Relaxed point defects in Ba2BiInSe5 (Cmc21)

Each is one defect in a periodic cell, named by the atoms that it adds and removes. Nearby atoms may have rearranged, and its site needn't be the most stable one. Unless it was free, the lattice is the bulk crystal's, which may come from another functional.

One interstitial H atom (Ba12Bi6HIn6Se30, charge +1), loosely relaxed in r2SCAN+rVV10:
55
Lattice="-6.4876 -9.5441 0 6.4876 -9.5441 0 0 0 13.2285" pbc="T T T"
Se -2.129 -4.13 0.229
Se 0.032 -13.686 0.253
Se 2.154 -4.148 0.252
Se -2.146 -10.422 1.741
Se 2.201 -10.433 1.726
Se 0.015 -0.897 1.712
Bi -2.152 -13.701 2.176
Bi 2.203 -13.692 2.161
Bi 0.005 -4.15 2.156
Se -4.289 -6.865 2.418
Se 0.022 -6.869 2.428
Se 4.339 -6.871 2.419
In -4.33 -10.661 3.194
In 0.036 -10.659 3.183
In 4.36 -10.67 3.212
Se 0.031 -13.141 4.208
Se -2.141 -3.599 4.245
Se 2.177 -3.598 4.221
Ba 0.022 -16.637 4.876
Ba -2.139 -7.079 4.931
Ba 2.186 -7.094 4.925
Se -4.321 -9.461 5.446
Se 0.028 -9.473 5.446
Se 4.366 -9.474 5.462
Ba -2.168 -11.706 6.406
Ba 2.205 -11.71 6.509
Ba 0.035 -2.17 6.629
Se -2.108 -14.999 6.834
Se 2.156 -14.983 6.852
Se 0.043 -5.424 6.857
Se -2.126 -8.701 8.321
Se 2.186 -8.714 8.344
Se 0.031 -18.203 8.391
Bi 0.027 -15.213 8.734
Bi -2.126 -5.432 8.763
Bi 2.224 -5.449 8.764
H -1.56 -12.398 9.043
Se -4.146 -12.251 9.048
Se -0.051 -12.298 9.044
Se 4.276 -12.243 9.035
In -4.241 -8.468 9.845
In 0.02 -8.432 9.81
In 4.309 -8.487 9.864
Se -2.136 -15.536 10.835
Se 2.195 -15.52 10.821
Se 0.032 -5.96 10.815
Ba 0.033 -2.496 11.509
Ba 2.197 -12.017 11.634
Ba -2.167 -11.991 11.768
Se 4.358 -9.666 12.106
Se -4.327 -9.635 12.096
Se 0.023 -9.629 12.059
Ba 0.022 -16.942 13.222
Ba -2.134 -7.391 13.222
Ba 2.182 -7.407 13.223

One interstitial H atom (Ba12Bi6HIn6Se30, charge -1), relaxed in r2SCAN+rVV10:
55
Lattice="-6.4876 -9.5441 0 6.4876 -9.5441 0 0 0 13.2285" pbc="T T T"
Se -0.004 -13.644 0.228
Se -2.158 -4.1 0.24
Se 2.147 -4.102 0.238
Se -0.003 -0.861 1.742
Se -2.19 -10.394 1.754
Se 2.185 -10.395 1.75
Bi -2.172 -13.667 2.141
Bi 2.159 -13.667 2.143
Bi -0.007 -4.11 2.156
Se -0.002 -6.841 2.392
Se 4.353 -6.841 2.45
Se -4.358 -6.841 2.451
In -4.346 -10.663 3.239
In -0.002 -10.651 3.184
In 4.337 -10.66 3.239
Se -0.007 -13.134 4.151
Se -2.158 -3.591 4.222
Se 2.155 -3.594 4.221
Ba -2.123 -7.16 4.885
Ba 2.118 -7.159 4.885
Ba -0.004 -16.577 5.023
Se -4.325 -9.483 5.493
Se -0.001 -9.535 5.475
Se 4.324 -9.48 5.494
Ba -2.142 -11.795 6.645
Ba 2.14 -11.792 6.643
Ba -0.002 -2.201 6.638
H 0.002 -13.743 6.771
Se -2.441 -15.076 6.856
Se 2.447 -15.071 6.852
Se 0.004 -5.486 6.859
Se 0.001 -18.218 8.315
Bi 0.007 -14.694 8.429
Se -2.151 -8.705 8.412
Se 2.155 -8.709 8.415
Bi -2.102 -5.489 8.831
Bi 2.111 -5.489 8.833
Se -4.333 -12.276 9.058
Se 4.328 -12.274 9.058
Se -0.003 -12.047 9.172
In -4.364 -8.354 9.815
In 4.366 -8.355 9.818
In 0.001 -8.481 9.907
Se 2.18 -15.477 10.85
Se -2.174 -15.478 10.851
Se 0.001 -6.017 10.965
Ba -0.003 -2.461 11.531
Ba -2.188 -11.992 11.565
Ba 2.182 -11.992 11.563
Se -4.358 -9.61 12.053
Se 4.347 -9.612 12.056
Se -0.006 -9.638 12.181
Ba -0.002 -16.9 13.184
Ba -2.196 -7.374 13.205
Ba 2.192 -7.373 13.206
